Relaxed structures: P-3m1 CaMg2N2(0001) on R-3 CaSnF6(11-20)

9 cells of CaMg2N2(0001) on 2 of CaSnF6(11-20), with [1-100] along [1-10-1]; the film is strained by −2.1% and −4.0% in the plane and +2.3% along its normal. The learned potential PET-MAD placed the film on the substrate, for up to three pairs of terminations. DFT then relaxed up to 6 Å on each side of the interface, with the rest of the substrate held and the rest of the film rigid, and the same atoms of each slab alone.

The interface (41 Ca, 84 F, 54 Mg, 54 N and 14 Sn atoms), relaxed in r2SCAN+rVV10:
247
Lattice="5.8886 0 0 2.6768 15.4503 0 0 0 50.4" pbc="T T F"
F 5.75 2.281 6.876
F 7.088 10.006 6.876
F 2.414 3.147 7.313
F 6.74 5.522 7.306
F 3.753 10.872 7.313
F 8.079 13.247 7.306
Ca 5.861 0.171 8.032
Ca 7.199 7.896 8.032
Sn 0.735 3.66 8.09
Sn 2.073 11.385 8.09
F 4.878 4.221 8.807
F 6.216 11.946 8.807
F 3.23 7.224 8.925
F 4.568 14.949 8.925
F 0.546 1.98 9.226
F 1.885 9.706 9.226
F 5.906 7.121 9.621
F 7.244 14.846 9.621
F 1.681 4.425 9.675
F 3.019 12.15 9.675
F 3.313 1.72 9.8
F 4.652 9.446 9.8
Ca 3.604 3.784 10.605
Sn 4.259 7.683 10.572
Ca 4.942 11.509 10.605
Sn 5.597 15.408 10.572
F 3.997 5.879 11.287
F 5.335 13.604 11.287
F 1.267 0.508 11.476
F 2.606 8.234 11.476
F 5.514 3.269 11.699
F 6.853 10.994 11.699
F 3.994 0.483 12.14
F 5.333 8.208 12.14
F 2.376 3.267 12.459
F 6.863 5.648 12.466
F 3.715 10.992 12.459
F 8.201 13.373 12.466
Ca 0 0 13.26
Sn 0.669 3.863 13.26
Ca 1.338 7.725 13.26
Sn 2.008 11.588 13.26
F 0.364 2.077 14.054
F 4.851 4.458 14.062
F 1.703 9.803 14.054
F 6.189 12.183 14.062
F 3.274 7.136 14.254
F 4.612 14.861 14.254
F 1.678 4.452 14.856
F 3.017 12.177 14.856
F 5.99 7.13 15.047
F 7.328 14.855 15.047
F 3.249 1.785 15.055
F 4.588 9.51 15.055
Sn 2.944 0 15.849
Ca 3.614 3.863 15.849
Sn 4.283 7.725 15.849
Ca 4.952 11.588 15.849
F 1.237 0.595 16.65
F 3.978 5.94 16.643
F 2.576 8.32 16.65
F 5.316 13.665 16.643
F 5.549 3.273 16.842
F 6.887 10.998 16.842
F 3.953 0.59 17.444
F 5.292 8.315 17.444
F 2.376 3.267 17.636
F 6.863 5.648 17.643
F 3.715 10.992 17.636
F 8.201 13.373 17.643
Ca 0 0 18.437
Sn 0.669 3.863 18.437
Ca 1.338 7.725 18.437
Sn 2.008 11.588 18.437
F 4.714 14.718 19.052
F 0.379 2.054 19.186
F 1.76 9.795 19.228
F 4.877 4.345 19.346
F 3.367 7.248 19.26
F 6.198 12.123 19.266
F 1.713 4.424 20.014
F 3.028 12.168 20.009
F 3.215 1.668 20.191
F 6.028 6.852 20.24
F 4.874 9.303 20.271
F 7.301 14.808 20.334
Sn 5.437 15.301 20.764
Sn 4.28 7.574 20.971
Ca 4.916 11.416 20.999
F 0.929 0.349 21.207
Ca 3.895 3.551 21.299
F 3.555 5.804 21.484
F 5.177 13.522 21.553
F 2.529 8.063 21.739
Ca 1.365 6.08 22.34
F 6.654 11.005 22.305
F 5.632 4.581 22.388
F 3.471 10.473 22.404
F 5.209 2.093 22.484
F 3.246 0.292 22.619
F 2.182 3.918 22.617
F 5.357 7.611 22.599
F 2.603 13.07 22.763
Ca 8.097 15.309 22.886
Sn 2.181 11.313 23.641
Sn 6.341 3.337 24.001
F 1.099 5.56 24.515
F 4.441 3.964 24.644
F 7.547 9.649 24.566
F 6.88 12.437 24.746
F 3.772 11.581 24.776
F 5.297 0.402 24.897
Mg 1.26 5.798 26.531
Mg 4.409 0.623 26.633
Mg 4.234 4.08 26.592
Mg 7.129 9.274 26.582
Mg 1.353 2.332 26.724
Mg 4.195 7.529 26.676
Mg 4.128 11.012 26.67
Mg 7.033 12.687 26.734
Mg 4.068 14.38 26.778
N 2.217 7.533 27.329
N 5.142 9.266 27.337
N 2.389 0.648 27.372
N 2.271 4.091 27.387
N 5.187 5.822 27.387
N 5.277 2.383 27.455
N 2.161 10.969 27.464
N 5.08 12.695 27.499
N 8.015 14.368 27.531
Ca 3.325 2.374 28.935
Ca 6.204 4.115 28.914
Ca 3.221 5.796 28.906
Ca 6.168 7.525 28.901
Ca 3.169 9.251 28.93
Ca 0.384 0.661 29.005
Ca 6.093 10.95 28.955
Ca 3.119 12.663 29.006
Ca 6.057 14.401 28.986
N 1.354 2.35 30.642
N 4.26 4.074 30.628
N 1.288 5.79 30.617
N 4.2 7.505 30.609
N 7.116 9.215 30.624
N 4.144 10.931 30.649
N 4.331 0.64 30.655
N 7.063 12.65 30.67
N 4.092 14.376 30.669
Mg 2.361 0.657 31.207
Mg 5.269 2.38 31.189
Mg 2.29 4.085 31.175
Mg 5.203 5.805 31.167
Mg 2.233 7.514 31.175
Mg 5.147 9.224 31.182
Mg 2.171 10.94 31.197
Mg 5.093 12.664 31.2
Mg 8.006 14.383 31.21
Mg 4.327 0.632 32.946
Mg 1.353 2.349 32.946
Mg 4.267 4.066 32.946
Mg 1.293 5.783 32.946
Mg 4.208 7.499 32.946
Mg 7.122 9.216 32.946
Mg 4.148 10.933 32.946
Mg 7.063 12.649 32.946
Mg 4.089 14.366 32.946
N 2.356 0.645 33.523
N 5.271 2.362 33.523
N 2.297 4.079 33.523
N 5.212 5.795 33.523
N 2.237 7.512 33.523
N 5.152 9.229 33.523
N 2.178 10.945 33.523
N 5.093 12.662 33.523
N 8.007 14.379 33.523
Ca 0.397 0.64 35.162
Ca 3.312 2.357 35.162
Ca 6.227 4.073 35.162
Ca 3.252 5.79 35.162
Ca 6.167 7.507 35.162
Ca 3.193 9.223 35.162
Ca 6.108 10.94 35.162
Ca 3.134 12.657 35.162
Ca 6.048 14.373 35.162
N 4.326 0.634 36.801
N 1.352 2.35 36.801
N 4.267 4.067 36.801
N 1.293 5.784 36.801
N 4.207 7.501 36.801
N 7.122 9.217 36.801
N 4.148 10.934 36.801
N 7.062 12.651 36.801
N 4.088 14.367 36.801
Mg 2.356 0.646 37.378
Mg 5.27 2.363 37.378
Mg 2.296 4.08 37.378
Mg 5.211 5.797 37.378
Mg 2.237 7.513 37.378
Mg 5.151 9.23 37.378
Mg 2.177 10.947 37.378
Mg 5.092 12.663 37.378
Mg 8.006 14.38 37.378
Mg 4.33 0.627 39.122
Mg 1.356 2.344 39.122
Mg 4.27 4.061 39.122
Mg 1.296 5.777 39.122
Mg 4.211 7.494 39.122
Mg 7.126 9.211 39.122
Mg 4.152 10.928 39.122
Mg 7.066 12.644 39.122
Mg 4.092 14.361 39.122
N 2.359 0.64 39.681
N 5.274 2.357 39.681
N 2.3 4.074 39.681
N 5.215 5.791 39.681
N 2.24 7.507 39.681
N 5.155 9.224 39.681
N 2.181 10.941 39.681
N 5.096 12.657 39.681
N 8.01 14.374 39.681
Ca 0.402 0.62 41.336
Ca 3.317 2.337 41.336
Ca 6.231 4.054 41.336
Ca 3.257 5.771 41.336
Ca 6.172 7.487 41.336
Ca 3.198 9.204 41.336
Ca 6.113 10.921 41.336
Ca 3.139 12.637 41.336
Ca 6.053 14.354 41.336
N 4.338 0.614 42.949
N 1.365 2.331 42.949
N 4.279 4.047 42.949
N 1.305 5.764 42.949
N 4.22 7.481 42.949
N 7.134 9.197 42.949
N 4.16 10.914 42.949
N 7.075 12.631 42.949
N 4.101 14.348 42.949
Mg 2.372 0.623 43.575
Mg 5.286 2.339 43.575
Mg 2.312 4.056 43.575
Mg 5.227 5.773 43.575
Mg 2.253 7.489 43.575
Mg 5.167 9.206 43.575
Mg 2.193 10.923 43.575
Mg 5.108 12.639 43.575
Mg 8.023 14.356 43.575

The strained slab of P-3m1 CaMg2N2(0001) alone (27 Ca, 54 Mg and 54 N atoms), relaxed in r2SCAN+rVV10:
135
Lattice="5.8886 0 0 2.6768 15.4503 0 0 0 30.24" pbc="T T F"
Mg 4.292 0.652 6.714
Mg 1.317 2.369 6.714
Mg 4.232 4.086 6.714
Mg 1.258 5.802 6.714
Mg 4.173 7.519 6.714
Mg 7.087 9.236 6.714
Mg 4.113 10.953 6.714
Mg 7.028 12.669 6.714
Mg 4.054 14.386 6.714
N 2.324 0.66 7.346
N 5.239 2.377 7.346
N 2.264 4.094 7.346
N 5.179 5.81 7.346
N 2.205 7.527 7.346
N 5.12 9.244 7.346
N 2.146 10.96 7.346
N 5.06 12.677 7.346
N 7.975 14.394 7.346
Ca 3.283 2.366 8.949
Ca 6.197 4.083 8.95
Ca 6.138 7.516 8.95
Ca 3.164 9.233 8.95
Ca 6.079 10.949 8.95
Ca 3.104 12.666 8.949
Ca 6.019 14.383 8.949
Ca 0.369 0.649 8.951
Ca 3.224 5.799 8.95
N 4.305 0.632 10.581
N 1.331 2.349 10.581
N 4.245 4.065 10.581
N 1.271 5.782 10.581
N 4.186 7.499 10.581
N 7.1 9.216 10.581
N 4.127 10.932 10.581
N 7.041 12.649 10.581
N 4.067 14.366 10.581
Mg 2.335 0.643 11.159
Mg 5.25 2.36 11.16
Mg 2.276 4.077 11.159
Mg 5.19 5.793 11.16
Mg 2.216 7.51 11.16
Mg 5.131 9.227 11.16
Mg 2.157 10.944 11.159
Mg 5.071 12.661 11.159
Mg 7.986 14.377 11.159
Mg 4.308 0.627 12.902
Mg 1.334 2.343 12.902
Mg 4.249 4.06 12.902
Mg 1.275 5.777 12.902
Mg 4.189 7.493 12.902
Mg 7.104 9.21 12.902
Mg 4.13 10.927 12.902
Mg 7.045 12.643 12.902
Mg 4.071 14.36 12.902
N 2.338 0.639 13.48
N 5.253 2.356 13.48
N 2.279 4.073 13.48
N 5.193 5.79 13.48
N 2.219 7.506 13.48
N 5.134 9.223 13.48
N 2.16 10.94 13.48
N 5.074 12.656 13.48
N 7.989 14.373 13.48
Ca 0.379 0.634 15.118
Ca 3.294 2.351 15.118
Ca 6.208 4.067 15.118
Ca 3.234 5.784 15.118
Ca 6.149 7.501 15.118
Ca 3.175 9.217 15.118
Ca 6.089 10.934 15.118
Ca 3.115 12.651 15.118
Ca 6.03 14.367 15.118
N 4.308 0.628 16.758
N 1.334 2.345 16.758
N 4.248 4.061 16.758
N 1.274 5.778 16.758
N 4.189 7.495 16.758
N 7.104 9.211 16.758
N 4.13 10.928 16.758
N 7.044 12.645 16.758
N 4.07 14.361 16.758
Mg 2.337 0.641 17.335
Mg 5.252 2.357 17.335
Mg 2.278 4.074 17.335
Mg 5.192 5.791 17.335
Mg 2.219 7.507 17.335
Mg 5.133 9.224 17.335
Mg 2.159 10.941 17.335
Mg 5.074 12.658 17.335
Mg 7.988 14.374 17.335
Mg 4.312 0.622 19.079
Mg 1.338 2.338 19.079
Mg 4.252 4.055 19.079
Mg 1.278 5.772 19.079
Mg 4.193 7.488 19.079
Mg 7.107 9.205 19.079
Mg 4.133 10.922 19.079
Mg 7.048 12.638 19.079
Mg 4.074 14.355 19.079
N 2.341 0.635 19.637
N 5.256 2.351 19.637
N 2.282 4.068 19.637
N 5.196 5.785 19.637
N 2.222 7.501 19.637
N 5.137 9.218 19.637
N 2.163 10.935 19.637
N 5.077 12.651 19.637
N 7.992 14.368 19.637
Ca 0.384 0.614 21.293
Ca 3.299 2.331 21.293
Ca 6.213 4.048 21.293
Ca 3.239 5.765 21.293
Ca 6.154 7.481 21.293
Ca 3.18 9.198 21.293
Ca 6.094 10.915 21.293
Ca 3.12 12.631 21.293
Ca 6.035 14.348 21.293
N 4.32 0.608 22.906
N 1.346 2.325 22.906
N 4.261 4.041 22.906
N 1.287 5.758 22.906
N 4.201 7.475 22.906
N 7.116 9.191 22.906
N 4.142 10.908 22.906
N 7.057 12.625 22.906
N 4.082 14.342 22.906
Mg 2.354 0.617 23.531
Mg 5.268 2.333 23.531
Mg 2.294 4.05 23.531
Mg 5.209 5.767 23.531
Mg 2.235 7.483 23.531
Mg 5.149 9.2 23.531
Mg 2.175 10.917 23.531
Mg 5.09 12.633 23.531
Mg 8.004 14.35 23.531
